Relaxed point defects in Bi2Ge2S5 (P-3m1)

Each is one defect in a periodic cell, named by the atoms that it adds and removes. Nearby atoms may have rearranged, and its site needn't be the most stable one. Unless it was free, the lattice is the bulk crystal's, which may come from another functional.

One S vacancy (Bi14Ge14S34, charge -2), loosely relaxed in r2SCAN+rVV10:
62
Lattice="7.8499 6.7982 0 -1.9625 10.1973 0 0 0 15.658" pbc="T T T"
S -0.093 7 0.017
Ge -0.026 9.032 1.426
Ge 0.126 2.383 1.567
Ge 3.915 8.797 1.633
Ge 5.716 12.677 1.625
Ge 1.959 5.59 1.688
Ge 5.898 5.618 1.654
Ge 2.02 12.519 1.737
S 4.005 4.572 2.895
S 0.239 4.503 3.008
S 2.008 7.718 2.98
S 5.677 7.771 3.001
S 3.785 11.587 3.01
S 5.733 14.723 3.027
S -0.027 11.499 3.179
Bi 5.963 9.947 4.836
Bi 1.986 10.068 4.939
Bi 3.979 6.624 5.127
Bi 0.059 6.743 5.05
Bi 4.01 13.564 5.091
Bi 2.03 3.21 5.246
Bi 0.11 0.749 5.341
S 0.135 8.997 6.401
S 4.024 8.99 6.379
S 5.948 12.321 6.398
S 5.984 5.711 6.53
S 2.095 12.212 6.526
S 1.884 5.695 6.617
S 3.892 4.55 9.129
S 5.947 7.971 9.123
S -0.075 11.305 9.146
S -0.045 4.544 9.173
S 1.898 7.986 9.214
S 3.864 11.294 9.167
S 5.941 14.773 9.172
Bi 1.939 3.444 10.646
Bi 3.945 6.812 10.635
Bi 3.9 13.604 10.622
Bi 0.002 6.841 10.711
Bi 7.845 6.807 10.652
Bi 1.928 10.234 10.673
Bi 5.885 10.213 10.682
S -0.02 2.377 12.528
S 2.077 5.629 12.462
S 5.755 5.606 12.5
S -0.017 9.037 12.508
S 2.03 12.603 12.529
S 3.897 9.069 12.563
S 5.783 12.434 12.558
Ge 3.942 4.562 13.773
Ge -0.037 4.256 14.144
Ge 4.081 11.484 14.07
Ge 1.929 8.088 14.198
Ge 5.689 8.08 14.165
Ge 5.976 14.772 14.248
Ge -0.057 11.23 14.271
S 5.905 10.17 15.508
S 1.731 3.203 15.618
S 3.921 7.074 15.59
S -1.854 10.145 15.604
S 1.777 10.113 15.602
S 4.058 13.571 15.638

One S vacancy (Bi14Ge14S34, charge -1, atomic moments summing to 0.7 μB), loosely relaxed in r2SCAN+rVV10:
62
Lattice="7.8499 6.7982 0 -1.9625 10.1973 0 0 0 15.658" pbc="T T T"
S -0.083 6.996 0.042
S 1.84 10.152 0.01
Ge -0.024 9.051 1.41
Ge 0.098 2.302 1.464
Ge 3.931 8.848 1.587
Ge 5.804 12.686 1.56
Ge 1.924 5.606 1.74
Ge 5.791 5.633 1.707
Ge 2.068 12.338 1.653
S 3.959 4.556 3.043
S 2.028 7.788 3.006
S 3.851 11.45 3.018
S 5.772 14.698 3.027
S 0.177 4.566 3.051
S 5.768 7.791 3.078
S 0.093 11.458 3.08
Bi 0.056 0.279 5.023
Bi 0.014 6.762 5.017
Bi 5.981 10.011 5.037
Bi 2.005 10.158 4.951
Bi 3.971 13.568 5.004
Bi 1.84 3.187 5.083
Bi 3.933 6.688 5.073
S 0.026 9.117 6.389
S 3.991 9.055 6.444
S 1.997 12.357 6.442
S 5.925 12.369 6.429
S 1.886 5.64 6.509
S 5.988 5.701 6.456
S 5.947 7.967 9.149
S -0.034 4.536 9.186
S 3.892 4.565 9.151
S 1.901 7.983 9.21
S -0.069 11.342 9.197
S 3.869 11.317 9.176
S 5.939 14.796 9.181
Bi 3.935 6.819 10.639
Bi 3.906 13.608 10.64
Bi 0.005 0.011 10.667
Bi 1.939 3.446 10.677
Bi 0.003 6.845 10.698
Bi 1.935 10.226 10.695
Bi 5.887 10.208 10.667
S 5.76 5.617 12.535
S 2.075 5.687 12.532
S 0.026 9.03 12.545
S -0.006 2.383 12.56
S 3.885 9.082 12.59
S 5.799 12.472 12.597
S 2.045 12.597 12.56
Ge 3.971 4.592 13.827
Ge -0.019 4.266 14.141
Ge 1.975 8.036 14.114
Ge 4.043 11.49 14.058
Ge 5.72 8.047 14.183
Ge 5.946 14.706 14.215
Ge -0.053 11.262 14.285
S 1.749 3.229 15.625
S 3.971 7.014 15.625
S 5.931 10.125 15.551
S -1.855 10.208 15.647
S 4.093 13.581 15.637

Bi in place of one S atom (Bi15Ge14S34, charge -1), loosely relaxed in r2SCAN+rVV10:
63
Lattice="7.8499 6.7982 0 -1.9625 10.1973 0 0 0 15.658" pbc="T T T"
Ge 0.008 2.085 1.473
Ge 1.831 5.652 1.538
Ge 4.053 8.965 1.482
Ge 2.12 12.376 1.49
Ge 5.769 5.639 1.582
Ge -0.098 9.116 1.602
Ge 5.912 12.466 1.656
S 3.974 11.473 2.914
S 5.922 14.658 2.874
S -0.033 4.656 2.997
S 4.094 4.678 2.972
S 5.92 7.87 2.951
S -0.079 11.179 3.041
S 1.941 7.924 3.071
Bi 0.029 6.804 4.925
Bi 3.947 6.786 4.906
Bi 1.993 10.179 4.888
Bi 1.941 3.356 5.004
Bi 5.91 10.183 5.035
Bi 3.926 13.625 4.964
Bi -1.946 10.183 5.076
S 1.999 5.67 6.374
S 0.141 9.089 6.432
S 3.928 9.095 6.418
S 2.016 12.487 6.407
S 5.884 12.475 6.436
S 5.844 5.631 6.498
Bi 0.03 2.282 7.049
S 0.005 4.578 9.205
S 3.865 4.587 9.209
S 1.994 7.981 9.237
S 5.808 7.961 9.246
S 3.87 11.265 9.196
S 0.035 11.354 9.247
S 5.896 14.801 9.164
Bi 3.921 13.619 10.615
Bi 1.948 3.422 10.745
Bi -0.034 6.823 10.705
Bi 3.902 6.796 10.742
Bi 7.836 6.794 10.748
Bi 1.983 10.183 10.717
Bi 5.86 10.207 10.74
S 5.944 5.572 12.55
S 5.888 12.627 12.543
S -0.002 2.311 12.574
S 1.88 5.702 12.612
S -0.143 9.07 12.61
S 4.025 9.095 12.567
S 2.022 12.553 12.581
Ge 5.857 14.669 13.876
Ge 3.965 4.322 14.126
Ge 5.798 8.079 14.128
Ge 0.122 4.489 14.156
Ge -0.076 11.302 14.205
Ge 3.79 11.316 14.196
Ge 1.936 7.747 14.261
S 1.918 3.428 15.581
S 0.191 6.724 15.6
S 3.901 6.932 15.631
S 5.858 10.052 15.625
S 2.006 10.33 15.614
S 3.742 13.51 15.595
S 0.144 0.161 15.656
